Relaxed crystal structures

ScRu2Ga (Fm-3m), relaxed in r2SCAN:
{"group": "Fm-3m", "cell": {"a": 6.186}, "sites": [["Sc", "4a", 0, 0, 0], ["Ga", "4b", 0.5, 0.5, 0.5], ["Ru", "8c", 0.25, 0.25, 0.25]]}

ScRu2Ga (P4/mmm), relaxed in r2SCAN:
{"group": "P4/mmm", "cell": {"a": 4.31, "c": 3.173}, "sites": [["Sc", "1a", 0, 0, 0], ["Ru", "2e", 0, 0.5, 0.5], ["Ga", "1c", 0.5, 0.5, 0]]}

Sc2Ru3Ga (Cmmm), relaxed in r2SCAN:
{"group": "Cmmm", "cell": {"a": 4.335, "b": 13.2, "c": 3.203}, "sites": [["Ga", "2a", 0, 0, 0], ["Sc", "4i", 0, 0.3374, 0], ["Ru", "2c", 0.5, 0, 0.5], ["Ru", "4j", 0, 0.1604, 0.5]]}

Sc2Ir3Ga (Cmmm), relaxed in r2SCAN:
{"group": "Cmmm", "cell": {"a": 4.387, "b": 13.179, "c": 3.227}, "sites": [["Ga", "2a", 0, 0, 0], ["Sc", "4i", 0, 0.3365, 0], ["Ir", "2c", 0.5, 0, 0.5], ["Ir", "4j", 0, 0.1622, 0.5]]}

ScIr3Ga2 (Cmmm), relaxed in r2SCAN:
{"group": "Cmmm", "cell": {"a": 4.249, "b": 12.68, "c": 3.263}, "sites": [["Sc", "2a", 0, 0, 0], ["Ga", "4i", 0, 0.3366, 0], ["Ir", "2c", 0.5, 0, 0.5], ["Ir", "4j", 0, 0.173, 0.5]]}

Sc3GaB4 (P-6m2), relaxed in r2SCAN:
{"group": "P-6m2", "cell": {"a": 3.158, "c": 11.606}, "sites": [["Sc", "1a", 0, 0, 0], ["Sc", "2g", 0, 0, 0.3001], ["Ga", "1d", "1/3", "2/3", 0.5], ["B", "2h", "1/3", "2/3", 0.1525], ["B", "2i", "2/3", "1/3", 0.1533]]}

Sc4Ru4Ga (I4mm), relaxed in r2SCAN:
{"group": "I4mm", "cell": {"a": 3.229, "c": 28.022}, "sites": [["Ga", "2a", 0, 0, 0], ["Sc", "2a", 0, 0, 0.103], ["Sc", "2a", 0, 0, 0.2148], ["Sc", "2a", 0, 0, 0.3267], ["Sc", "2a", 0, 0, 0.4371], ["Ru", "2a", 0, 0, 0.5404], ["Ru", "2a", 0, 0, 0.6579], ["Ru", "2a", 0, 0, 0.772], ["Ru", "2a", 0, 0, 0.887]]}

ScRu4Ga4 (I4mm), relaxed in r2SCAN:
{"group": "I4mm", "cell": {"a": 3.09, "c": 27.025}, "sites": [["Ga", "2a", 0, 0, 0], ["Ga", "2a", 0, 0, 0.1043], ["Ga", "2a", 0, 0, 0.2123], ["Ga", "2a", 0, 0, 0.3198], ["Sc", "2a", 0, 0, 0.4296], ["Ru", "2a", 0, 0, 0.5479], ["Ru", "2a", 0, 0, 0.6582], ["Ru", "2a", 0, 0, 0.7661], ["Ru", "2a", 0, 0, 0.8737]]}

Sc5Ir4Ga (Cmmm), relaxed in r2SCAN:
{"group": "Cmmm", "cell": {"a": 4.606, "b": 22.996, "c": 3.195}, "sites": [["Ga", "2a", 0, 0, 0], ["Ir", "4i", 0, 0.2006, 0], ["Ir", "4i", 0, 0.4003, 0], ["Sc", "2c", 0.5, 0, 0.5], ["Sc", "4j", 0, 0.1032, 0.5], ["Sc", "4j", 0, 0.2996, 0.5]]}

Sc5Os4Ga (Cmmm), relaxed in r2SCAN:
{"group": "Cmmm", "cell": {"a": 4.555, "b": 22.517, "c": 3.278}, "sites": [["Ga", "2a", 0, 0, 0], ["Os", "4i", 0, 0.2006, 0], ["Os", "4i", 0, 0.4024, 0], ["Sc", "2c", 0.5, 0, 0.5], ["Sc", "4j", 0, 0.1057, 0.5], ["Sc", "4j", 0, 0.3, 0.5]]}

Sc5Ru4Ga (Cmmm), relaxed in r2SCAN:
{"group": "Cmmm", "cell": {"a": 4.546, "b": 22.433, "c": 3.276}, "sites": [["Ga", "2a", 0, 0, 0], ["Ru", "4i", 0, 0.2001, 0], ["Ru", "4i", 0, 0.4028, 0], ["Sc", "2c", 0.5, 0, 0.5], ["Sc", "4j", 0, 0.1058, 0.5], ["Sc", "4j", 0, 0.2996, 0.5]]}

Sc4Ir5Ga (P4/mmm), relaxed in r2SCAN:
{"group": "P4/mmm", "cell": {"a": 3.188, "c": 15.738}, "sites": [["Ga", "1a", 0, 0, 0], ["Sc", "2g", 0, 0, 0.1923], ["Sc", "2g", 0, 0, 0.3973], ["Ir", "2h", 0.5, 0.5, 0.0905], ["Ir", "2h", 0.5, 0.5, 0.2951], ["Ir", "1d", 0.5, 0.5, 0.5]]}

ScIr5As (P4/mmm), relaxed in r2SCAN:
{"group": "P4/mmm", "cell": {"a": 3.969, "c": 6.855}, "sites": [["Sc", "1c", 0.5, 0.5, 0], ["Ir", "1a", 0, 0, 0], ["Ir", "4i", 0, 0.5, 0.282], ["As", "1b", 0, 0, 0.5]]}

Sc5Ir4Ga (Pmma), relaxed in r2SCAN:
{"group": "Pmma", "cell": {"a": 4.597, "b": 3.215, "c": 22.896}, "sites": [["Ga", "2e", 0.25, 0, 0.0504], ["Ir", "2e", 0.25, 0, 0.2527], ["Ir", "2e", 0.25, 0, 0.4506], ["Ir", "2e", 0.25, 0, 0.6483], ["Ir", "2e", 0.25, 0, 0.8481], ["Sc", "2f", 0.25, 0.5, 0.1552], ["Sc", "2f", 0.25, 0.5, 0.3519], ["Sc", "2f", 0.25, 0.5, 0.5494], ["Sc", "2f", 0.25, 0.5, 0.7472], ["Sc", "2f", 0.25, 0.5, 0.9463]]}

Sc5Ir4Ga (P4/m), relaxed in r2SCAN:
{"group": "P4/m", "cell": {"a": 7.289, "c": 3.19}, "sites": [["Ga", "1a", 0, 0, 0], ["Ir", "4j", 0.3985, 0.2002, 0], ["Sc", "1d", 0.5, 0.5, 0.5], ["Sc", "4k", 0.1031, 0.3069, 0.5]]}
